Relaxed structures: P-3m1 Hf2N2S(0001) on P-3m1 MgI2(0001)

4 cells of Hf2N2S(0001) on 3 of MgI2(0001), with [2-1-10] along [1-100]; the film is strained by +0.8% and +0.8% in the plane and −0.4% along its normal. The learned potential PET-MAD placed the film on the substrate, for up to three pairs of terminations. DFT then relaxed up to 6 Å on each side of the interface, with the rest of the substrate held and the rest of the film rigid, and the same atoms of each slab alone.

The interface (32 Hf, 18 I, 9 Mg, 32 N and 16 S atoms), relaxed in r2SCAN+rVV10:
107
Lattice="0 7.1972 0 -6.233 -3.5986 0 0 0 57.6" pbc="T T F"
I -2.08 1.196 6.676
I -4.158 4.794 6.676
I -0.003 4.794 6.676
Mg -4.16 -0.006 8.329
Mg -2.083 3.593 8.329
Mg -0.005 7.192 8.329
I -4.16 2.395 9.99
I -0.005 2.395 9.99
I -2.083 5.993 9.99
I -4.155 -2.399 13.51
I -2.078 1.2 13.51
I 0 4.798 13.51
Mg -4.155 0 15.176
Mg 0 0 15.176
Mg -2.078 3.599 15.176
I -2.078 -1.2 16.841
I -4.155 2.399 16.841
I 0 2.399 16.841
I -4.178 -2.411 20.337
I -2.088 1.17 20.339
I -0.008 4.788 20.343
Mg -4.17 -0.02 22.008
Mg -2.094 3.58 21.988
Mg -0.013 7.181 22.013
I -4.144 2.387 23.663
I -0.032 2.397 23.669
I -2.103 5.955 23.673
N -1.958 3.652 27.04
N -5.064 -1.752 27.052
N -1.953 0.07 27.052
N -5.088 1.849 27.059
Hf -6.115 0.053 27.56
Hf -2.997 1.856 27.561
Hf -6.113 3.654 27.576
Hf -2.994 5.453 27.553
S -4.034 0.053 29.436
S -0.92 1.856 29.436
S -4.031 3.654 29.436
S -0.921 5.449 29.436
Hf -5.074 -1.745 31.329
Hf -1.958 0.054 31.329
Hf -5.074 1.853 31.329
Hf -1.958 3.653 31.33
N -6.112 0.054 31.762
N -2.996 1.853 31.762
N -6.113 3.653 31.761
N -2.997 5.452 31.763
N -5.074 -1.745 33.478
N -1.958 0.054 33.478
N -5.074 1.853 33.478
N -1.958 3.653 33.478
Hf -6.112 0.055 33.914
Hf -2.996 1.854 33.914
Hf -6.112 3.654 33.914
Hf -2.996 5.453 33.914
S -4.033 0.051 35.802
S -0.916 1.851 35.802
S -4.033 3.65 35.802
S -0.916 5.449 35.802
Hf -5.074 -1.745 37.692
Hf -1.957 0.054 37.692
Hf -5.074 1.853 37.692
Hf -1.957 3.653 37.692
N -6.112 0.055 38.128
N -2.996 1.854 38.128
N -6.112 3.653 38.128
N -2.996 5.453 38.128
N -5.074 -1.745 39.846
N -1.958 0.054 39.846
N -5.074 1.853 39.846
N -1.958 3.653 39.846
Hf -6.112 0.055 40.282
Hf -2.996 1.854 40.282
Hf -6.112 3.654 40.282
Hf -2.996 5.453 40.282
S -4.033 0.051 42.17
S -0.916 1.851 42.17
S -4.033 3.65 42.17
S -0.916 5.449 42.17
Hf -5.074 -1.745 44.059
Hf -1.957 0.054 44.059
Hf -5.074 1.853 44.059
Hf -1.957 3.653 44.059
N -6.112 0.055 44.495
N -2.996 1.854 44.495
N -6.112 3.653 44.495
N -2.996 5.453 44.495
N -5.074 -1.745 46.213
N -1.958 0.054 46.213
N -5.074 1.853 46.213
N -1.958 3.653 46.213
Hf -6.114 0.055 46.653
Hf -2.997 1.855 46.653
Hf -6.114 3.654 46.653
Hf -2.997 5.453 46.653
S -4.029 0.053 48.531
S -0.913 1.852 48.531
S -4.029 3.651 48.531
S -0.913 5.451 48.531
Hf -5.077 -1.744 50.419
Hf -1.96 0.055 50.419
Hf -5.077 1.854 50.419
Hf -1.96 3.653 50.419
N -6.115 0.056 50.939
N -2.999 1.856 50.939
N -6.115 3.655 50.939
N -2.999 5.454 50.939

The strained slab of P-3m1 Hf2N2S(0001) alone (32 Hf, 32 N and 16 S atoms), relaxed in r2SCAN+rVV10:
80
Lattice="0 7.1972 0 -6.233 -3.5986 0 0 0 38.4" pbc="T T F"
N -5.073 -1.745 7.253
N -1.957 0.054 7.253
N -5.073 1.854 7.253
N -1.957 3.653 7.253
Hf -6.112 0.055 7.769
Hf -2.996 1.854 7.769
Hf -6.112 3.653 7.769
Hf -2.996 5.453 7.769
S -4.034 0.054 9.645
S -0.917 1.853 9.645
S -4.034 3.652 9.645
S -0.917 5.452 9.645
Hf -5.073 -1.744 11.539
Hf -1.956 0.055 11.539
Hf -5.073 1.854 11.539
Hf -1.956 3.653 11.539
N -6.111 0.055 11.971
N -2.995 1.854 11.971
N -6.111 3.653 11.971
N -2.995 5.453 11.971
N -5.073 -1.745 13.687
N -1.956 0.055 13.687
N -5.073 1.854 13.687
N -1.956 3.653 13.687
Hf -6.111 0.056 14.123
Hf -2.994 1.855 14.123
Hf -6.111 3.654 14.123
Hf -2.994 5.454 14.123
S -4.032 0.052 16.011
S -0.915 1.851 16.011
S -4.032 3.651 16.011
S -0.915 5.45 16.011
Hf -5.073 -1.745 17.901
Hf -1.956 0.055 17.901
Hf -5.073 1.854 17.901
Hf -1.956 3.653 17.901
N -6.111 0.055 18.337
N -2.995 1.855 18.337
N -6.111 3.654 18.337
N -2.995 5.453 18.337
N -5.073 -1.745 20.054
N -1.956 0.055 20.054
N -5.073 1.854 20.054
N -1.956 3.653 20.054
Hf -6.111 0.056 20.49
Hf -2.994 1.855 20.49
Hf -6.111 3.654 20.49
Hf -2.994 5.454 20.49
S -4.032 0.052 22.378
S -0.915 1.851 22.378
S -4.032 3.651 22.378
S -0.915 5.45 22.378
Hf -5.073 -1.745 24.268
Hf -1.956 0.055 24.268
Hf -5.073 1.854 24.268
Hf -1.956 3.653 24.268
N -6.111 0.055 24.704
N -2.995 1.855 24.704
N -6.111 3.654 24.704
N -2.995 5.453 24.704
N -5.073 -1.745 26.422
N -1.956 0.055 26.422
N -5.073 1.854 26.422
N -1.956 3.653 26.422
Hf -6.112 0.056 26.861
Hf -2.996 1.855 26.861
Hf -6.112 3.655 26.861
Hf -2.996 5.454 26.861
S -4.028 0.053 28.739
S -0.912 1.853 28.739
S -4.028 3.652 28.739
S -0.912 5.451 28.739
Hf -5.075 -1.744 30.628
Hf -1.959 0.056 30.628
Hf -5.075 1.855 30.628
Hf -1.959 3.654 30.628
N -6.114 0.057 31.148
N -2.997 1.856 31.148
N -6.114 3.656 31.148
N -2.997 5.455 31.148
